Relaxed surfaces of La6MoO12 (R-3)

Miller indices refer to the conventional cell with roughly a = 10.3 Å, c = 10.0 Å. A slab's termination, or an adsorbate's site, needn't be the most stable one. Unless it was free, the lattice is the bulk crystal's, which may come from another functional.

A (21-31) slab (24 La, 4 Mo and 48 O atoms), relaxed in r2SCAN+rVV10:
76
Lattice="6.7825 0 0 -2.9423 13.9552 0 0 0 27.7724" pbc="T T F"
O 3.765 2.046 8.087
O 0.261 0.195 8.197
O 0.547 11.857 8.212
O 0.217 3.987 8.375
La 1.77 13.919 8.73
La 1.587 2.059 8.812
O -0.115 8.304 8.81
O 4.409 9.723 8.753
La 1.797 10.162 8.956
La 1.172 5.905 9.117
La -1.638 12.298 9.098
La 4.911 3.677 9.287
O 3.1 7.614 9.401
Mo 4.953 8.117 9.485
O 5.393 6.242 9.648
O 2.675 4.165 9.788
O 2.822 12.064 9.843
O 2.576 0.196 10.001
O 5.521 1.602 10.565
O 1.446 10.004 11.211
O -1.747 8.456 11.25
O 1.258 6.035 11.384
O -1.69 11.978 11.499
O 5.248 3.944 11.823
O 0.844 2.515 12.023
La 2.48 8.056 12.077
La 2.736 4.187 12.166
La 2.819 11.856 12.206
La 2.177 0.09 12.295
Mo 5.847 2.067 12.342
La -0.855 6.265 12.368
La -0.595 10.251 12.609
O 6.335 0.309 12.824
O 3.866 1.869 12.761
O 3.658 6.3 13.048
O 0.688 12.217 13.076
O 0.47 8.161 13.265
O 3.677 9.811 13.484
O 5.965 2.507 14.288
O 2.389 4.158 14.508
O 2.172 0.101 14.696
O -0.798 6.018 14.725
O 3.307 12.009 14.948
O -1.006 10.449 15.012
La 3.455 2.068 15.163
La 3.714 6.053 15.405
Mo 3.795 10.251 15.43
La 0.683 12.229 15.477
La 0.041 0.463 15.566
La 0.124 8.132 15.607
La 0.379 4.262 15.695
O 2.016 9.803 15.749
O 4.394 8.375 15.95
O 4.549 0.34 16.273
O 1.602 6.284 16.388
O 4.607 3.862 16.522
O 1.414 2.314 16.562
O 4.121 10.716 17.208
O 0.284 12.123 17.772
O 0.038 0.254 17.929
O 0.184 8.153 17.984
O 4.249 6.076 18.125
Mo 4.689 4.202 18.287
O -0.241 4.705 18.371
La 4.731 8.642 18.486
La 4.498 0.02 18.675
La 1.687 6.414 18.655
La 1.062 2.157 18.816
O 5.233 2.595 19.019
O 2.974 4.014 18.962
La 1.273 10.259 18.961
La -1.853 12.355 19.042
O 2.643 8.331 19.397
O 2.312 0.461 19.56
O 2.598 12.124 19.576
O -0.905 10.272 19.686

A (0001) slab (24 La, 4 Mo and 48 O atoms), relaxed in r2SCAN+rVV10:
76
Lattice="10.262 0 0 5.131 8.8871 0 0 0 27.6493" pbc="T T F"
O 8.666 0.379 7.95
O 1.127 1.193 7.95
O 5.601 7.315 7.95
O 8.953 4.317 8.244
O 12.309 5.595 8.244
O 9.524 7.863 8.244
La 11.085 3.673 8.733
La 7.9 6.338 8.733
La 11.801 7.763 8.733
Mo 0 0 8.784
La 3.507 0.989 9.12
La 7.652 2.542 9.12
La 4.234 5.356 9.12
O 5.923 0.997 9.514
O 3.033 3.259 9.514
O 6.437 4.631 9.514
O 9.774 1.641 9.994
O 14.216 7.644 9.994
O 6.796 8.489 9.994
O 10.794 4.37 11.109
O 8.649 6.241 11.109
O 11.342 7.163 11.109
O 3.781 1.253 11.453
O 7.286 2.647 11.453
O 4.326 4.986 11.453
La 5.97 0.694 11.976
La 2.747 3.37 11.976
La 6.676 4.823 11.976
Mo 10.262 5.925 12.197
La 9.471 2.275 12.337
La 13.818 7.065 12.337
La 7.497 8.434 12.337
O 8.11 0.362 12.881
O 1.39 1.683 12.881
O 5.894 6.842 12.881
O 9.157 4.734 13.225
O 11.845 5.563 13.225
O 9.783 7.477 13.225
O 5.61 1.41 14.424
O 3.548 3.324 14.424
O 6.236 4.153 14.424
O 9.499 2.045 14.769
O 14.003 7.204 14.769
O 7.283 8.525 14.769
La 7.896 0.453 15.312
La 1.575 1.822 15.312
La 5.922 6.612 15.312
Mo 5.131 2.962 15.452
La 8.717 4.064 15.674
La 12.646 5.517 15.674
La 9.423 8.193 15.674
O 11.067 3.901 16.196
O 8.107 6.24 16.196
O 11.612 7.634 16.196
O 4.051 1.724 16.541
O 6.744 2.646 16.541
O 4.599 4.517 16.541
O 8.597 0.398 17.655
O 1.177 1.243 17.655
O 5.619 7.246 17.655
O 8.956 4.256 18.135
O 12.36 5.628 18.135
O 9.47 7.89 18.135
La 11.159 3.531 18.529
La 7.741 6.345 18.529
La 11.886 7.898 18.529
Mo 0 0 18.866
La 3.592 1.124 18.916
La 7.493 2.549 18.916
La 4.308 5.214 18.916
O 5.869 1.024 19.405
O 3.084 3.292 19.405
O 6.44 4.57 19.405
O 9.792 1.572 19.699
O 14.266 7.694 19.699
O 6.727 8.508 19.699

A (10-10) slab (24 La, 4 Mo and 48 O atoms), relaxed in r2SCAN+rVV10:
76
Lattice="9.9043 0 0 0 10.262 0 0 0 27.3244" pbc="T T F"
O 6.939 4.256 7.898
O 3.925 1.619 8.042
La 6.109 1.692 8.052
O 0.893 9.66 8.204
O 5.622 9.66 8.208
La 3.269 9.612 8.596
La 0.268 7.557 8.79
O 2.556 7.443 8.91
O 7.748 6.553 9.055
Mo 6.724 5.066 9.458
O 0.848 3.011 9.595
O 7.327 0.897 9.824
La 9.808 0.876 9.782
O 5.559 3.411 9.849
La 3.138 2.736 9.868
La 6.701 8.733 10.025
O 5.418 6.164 10.177
O 9.131 8.889 10.393
O 2.248 0.525 10.645
O 7.705 4.542 10.917
O 0.707 6.515 10.873
La 3.113 6.759 11.038
O 4.34 9.188 10.988
O 2.617 4.445 11.329
La 0.244 4.268 11.447
La 6.748 2.281 11.737
O 9.178 2.09 11.819
O 4.335 1.602 11.891
Mo 3.284 10.232 12.241
O 7.16 8.172 12.363
La 9.644 7.921 12.491
O 2.181 8.707 12.522
La 6.446 5.987 12.959
O 4.082 5.992 13.137
La 3.515 3.616 13.348
O 2.255 1.116 13.412
O 5.93 3.786 13.416
O 8.873 5.689 13.566
O 4.333 9.704 13.758
O 7.276 1.345 13.909
O 1.047 4.015 13.912
La 9.691 1.515 13.976
O 9.123 9.401 14.187
La 6.759 9.406 14.365
O 1.12 6.686 14.802
La 3.562 7.472 14.834
O 6.045 7.221 14.961
Mo 0.018 5.161 15.083
O 8.87 3.529 15.434
O 4.028 3.041 15.506
La 6.457 2.85 15.588
La 3.057 0.863 15.878
O 0.684 0.686 15.996
O 8.866 6.205 16.336
La 0.188 8.634 16.287
O 5.5 0.589 16.407
O 2.594 8.878 16.452
O 1.054 4.606 16.679
O 4.075 6.504 16.931
O 7.788 9.229 17.148
La 6.505 6.66 17.299
O 7.646 1.72 17.475
La 0.163 2.395 17.457
O 5.879 4.234 17.5
La 3.397 4.255 17.543
O 2.453 2.12 17.73
Mo 6.482 0.065 17.867
O 5.457 8.84 18.269
O 0.745 7.95 18.415
La 3.033 7.836 18.535
La 0.032 5.781 18.728
O 2.408 5.733 19.121
O 7.584 5.733 19.116
La 7.097 3.439 19.272
O 9.281 3.512 19.282
O 6.267 0.875 19.427

A (14-50) slab (36 La, 6 Mo and 72 O atoms), relaxed in r2SCAN+rVV10:
114
Lattice="9.9043 0 0 3.3014 15.6754 0 0 0 26.4408" pbc="T T F"
O 1.005 1.004 7.906
O 12.029 14.569 7.882
O 9.083 4.346 8.112
O 2.095 7.092 8.113
O 4.359 4.48 8.233
La 3.45 9.021 8.213
La 6.273 11.439 8.244
La 3.686 2.375 8.339
La 9.707 6.561 8.283
O 5.821 9.225 8.297
O 3.979 11.378 8.28
O 7.538 13.45 8.308
O 5.949 2.157 8.511
O 7.411 6.555 8.507
La 6.69 4.404 8.643
La 9.739 13.15 8.571
Mo 13.146 15.59 8.775
O 8.961 10.866 9.031
O 11.645 9.934 9.711
La 3.077 5.757 9.85
O 8.908 0.924 9.915
O 4.23 14.582 9.874
La 10.002 3.354 9.954
La 6.48 7.903 10.048
O 2.476 3.336 10.057
O 4.094 7.943 10.081
O 4.008 0.98 10.229
O 10.48 5.621 10.221
O 9.142 8.504 10.179
O 9.244 14.55 10.24
La 3.335 12.16 10.39
O 5.892 12.178 10.366
O 10.82 12.217 10.375
Mo 9.973 10.148 10.45
La 6.852 14.38 10.46
La 6.396 1.245 10.565
O 7.642 3.594 10.905
O 5.548 5.286 10.89
O 8.953 11.012 11.821
O 10.832 9.283 12.048
La 3.065 2.072 12.108
O 0.635 2.304 12.052
O 2.551 6.611 12.146
O 5.955 8.936 12.103
Mo 6.555 4.518 12.242
La 10.082 6.947 12.176
O 5.484 2.871 12.294
O 7.717 6.022 12.265
La 3.426 8.806 12.291
O 4.045 11.053 12.283
La 10.107 13.455 12.26
O 12.544 13.487 12.346
La 9.829 0.034 12.374
O 7.392 0.098 12.412
La 6.438 11.268 12.493
O 5.641 15.412 12.63
O 7.632 13.662 12.745
O 5.574 5.373 13.695
O 7.565 3.622 13.811
La 6.767 7.766 13.948
O 2.512 3.261 14.029
O 4.42 0.488 14.147
La 9.979 3.326 14.067
O 10.567 5.548 14.094
La 3.099 5.579 14.181
O 9.16 7.981 14.158
La 9.78 10.228 14.15
O 5.489 13.013 14.176
Mo 6.651 14.517 14.199
La 6.839 1.287 14.333
O 7.251 10.098 14.337
La 3.124 12.087 14.265
O 10.654 12.423 14.295
O 9.269 1.055 14.389
O 2.374 9.752 14.392
O 4.252 8.022 14.62
O 5.563 15.44 15.535
O 7.658 13.748 15.551
La 3.509 2.114 15.876
La 6.354 4.654 15.981
Mo 3.233 8.887 15.991
O 2.386 6.818 16.066
O 7.314 6.857 16.075
La 9.871 6.874 16.051
O 5.897 2.379 16.211
O 3.962 4.485 16.201
O 12.63 13.414 16.22
O 4.063 10.531 16.262
O 7.429 0.023 16.384
La 6.726 11.132 16.393
O 9.111 11.091 16.36
La 9.807 0.005 16.486
O 0.996 2.435 16.526
O 8.976 4.453 16.567
La 10.129 13.277 16.591
O 11.465 9.1 16.73
O 4.245 8.169 17.409
Mo 9.964 3.444 17.665
La 6.516 14.63 17.798
O 3.955 1.202 17.93
La 3.467 5.884 17.87
O 5.794 12.479 17.934
La 6.218 0.984 18.102
O 5.667 5.584 18.132
O 7.385 9.81 18.144
La 6.932 7.595 18.197
O 9.227 7.656 18.161
La 9.755 10.013 18.227
La 3.499 12.473 18.157
O 8.847 14.554 18.207
O 11.11 11.942 18.327
O 4.122 14.689 18.329
O 8.9 2.355 18.535
O 1.177 4.465 18.559
